Relaxed structures from a DFT study of O on N's site in Si2N2O (Cmc21)

They can include metastable forms, forms that only their symmetry keeps from distorting, and reference structures, such as a clean host or a free molecule. Many lattices were held, and may come from another functional. Learned potentials proposed many of the starting structures, and made any amorphous part.

A supercell with the defect (63 N, 33 O and 64 Si atoms, net moment 1 μB), relaxed in HSE06:
160
Lattice="4.4423 8.2515 -9.7118 -4.4423 -8.2515 -9.7118 -13.327 -2.7505 0" pbc="T T T"
N -2.05 -0.707 -18.647
Si -10.507 -0.829 -17.053
Si -11.749 -3.606 -17.007
Si -7.339 -0.821 -17.003
Si -1.581 -0.842 -17.006
O -13.327 -3.928 -16.834
O -8.922 -1.133 -16.827
N -11.388 -2.089 -16.274
N -6.424 -2.065 -16.237
N -2.487 -2.081 -16.236
N -6.948 0.684 -16.239
N -1.944 0.671 -16.245
Si -10.455 -4.684 -14.563
Si -7.309 -4.673 -14.561
Si -11.75 -1.934 -14.592
Si -6.024 -1.915 -14.571
Si -2.871 -1.917 -14.573
Si -10.466 0.818 -14.583
Si -7.317 0.837 -14.564
Si -1.572 0.83 -14.574
O -8.883 -4.358 -14.32
O -4.447 -1.6 -14.345
O -8.894 1.142 -14.336
O 0.004 1.142 -14.346
N -10.822 -6.191 -13.806
N -11.38 -3.436 -13.82
N -6.391 -3.424 -13.811
N -2.484 -3.418 -13.819
N -10.833 -0.692 -13.827
N -6.933 -0.669 -13.81
N -1.952 -0.673 -13.815
N -6.413 2.088 -13.796
N -2.496 2.07 -13.813
Si -10.456 -0.834 -12.152
Si -10.451 -6.331 -12.136
Si -7.303 -6.326 -12.133
Si -11.753 -3.579 -12.146
Si -6.004 -3.573 -12.143
Si -2.852 -3.557 -12.148
Si -7.308 -0.822 -12.14
Si -1.574 -0.813 -12.145
Si -2.881 1.93 -12.142
Si -6.039 1.951 -12.123
Si -1.574 4.668 -12.141
Si 1.572 4.663 -12.148
O -8.877 -6.639 -11.888
O -13.329 -3.886 -11.906
O -4.425 -3.88 -11.918
O -8.882 -1.148 -11.909
O -4.46 1.637 -11.896
O -0.002 4.344 -11.904
N -11.37 -7.577 -11.383
N -15.206 -7.528 -11.405
N -10.838 -4.824 -11.383
N -6.919 -4.82 -11.383
N -11.371 -2.076 -11.388
N -6.387 -2.067 -11.385
N -2.496 -2.05 -11.387
N -10.832 0.672 -11.39
N -6.943 0.687 -11.379
N -1.957 0.69 -11.385
N -2.498 3.432 -11.38
N 1.937 6.171 -11.387
N -6.413 3.463 -11.345
Si -16.621 -9.36 -10.072
Si -6.083 -7.478 -9.683
Si -14.856 -7.355 -9.713
Si -11.726 -7.417 -9.709
Si -10.45 -4.669 -9.713
Si -7.306 -4.673 -9.715
Si -11.748 -1.927 -9.717
Si -6.018 -1.926 -9.712
Si -2.873 -1.891 -9.716
Si -10.46 0.817 -9.715
Si -7.318 0.812 -9.706
Si -1.57 0.842 -9.714
Si -6 3.541 -9.684
Si -2.871 3.577 -9.709
Si -1.6 6.321 -9.713
Si 1.535 6.296 -9.718
O -13.29 -7.065 -9.456
O -8.877 -4.339 -9.486
O -4.448 -1.588 -9.472
O -8.889 1.15 -9.466
O 0.006 1.152 -9.485
O -4.442 3.895 -9.459
O -0.03 6.619 -9.484
O -4.493 -7.396 -9.316
N -15.341 -8.853 -8.992
N -11.38 -8.926 -8.957
N -10.803 -6.179 -8.951
N -6.947 -6.183 -8.952
N -11.377 -3.433 -8.954
N -6.384 -3.436 -8.958
N -2.47 -3.382 -8.959
N -10.825 -0.691 -8.957
N -6.956 -0.699 -8.956
N -1.951 -0.657 -8.953
N -6.367 2.027 -8.952
N 1.927 4.798 -8.963
N -2.489 2.077 -8.949
O -6.85 4.667 -8.862
N -1.969 4.823 -8.948
Si -10.457 -6.324 -7.272
Si -7.313 -6.333 -7.276
Si -11.754 -3.577 -7.281
Si -6.012 -3.582 -7.287
Si -2.862 -3.568 -7.293
Si -10.461 -0.831 -7.282
Si -7.316 -0.84 -7.281
Si -1.572 -0.821 -7.284
Si -6.007 1.904 -7.274
Si -2.862 1.924 -7.276
Si -1.589 4.681 -7.279
Si 1.563 4.671 -7.287
O -13.328 -3.899 -7.05
O -4.436 -3.893 -7.066
O -8.885 -6.646 -7.019
O -8.889 -1.15 -7.031
O -4.433 1.597 -7.031
O -0.013 4.373 -7.039
N -15.293 -7.579 -6.539
N -10.839 -4.817 -6.514
N -6.929 -4.825 -6.527
N -11.382 -2.071 -6.521
N -6.392 -2.079 -6.527
N -2.492 -2.064 -6.526
N -10.836 0.682 -6.539
N -6.928 0.663 -6.524
N -1.938 0.684 -6.521
N -6.399 3.407 -6.513
N -2.495 3.431 -6.52
Si -7.314 -4.673 -4.857
Si -6.014 -1.927 -4.856
Si -2.867 -1.924 -4.854
Si -10.447 0.847 -4.874
Si -7.304 0.824 -4.856
Si -10.468 -4.658 -4.839
Si -11.745 -1.914 -4.844
Si -1.565 0.828 -4.848
O -8.887 -4.356 -4.616
O -4.442 -1.606 -4.616
O -8.875 1.167 -4.631
O 0.007 1.153 -4.606
N -11.366 -3.409 -4.064
N -6.391 -3.433 -4.1
N -2.497 -3.437 -4.107
N -10.809 -0.659 -4.125
N -6.936 -0.683 -4.1
N -1.948 -0.68 -4.093
N -2.486 2.071 -4.092
Si -10.429 -0.806 -2.46
Si -11.77 -3.522 -2.38
Si -7.305 -0.833 -2.43
Si -1.579 -0.834 -2.42
O -13.336 -3.894 -2.174
O -8.876 -1.169 -2.195
N -6.397 -2.079 -1.674
N -11.457 -1.968 -1.704
N -1.951 0.676 -1.658
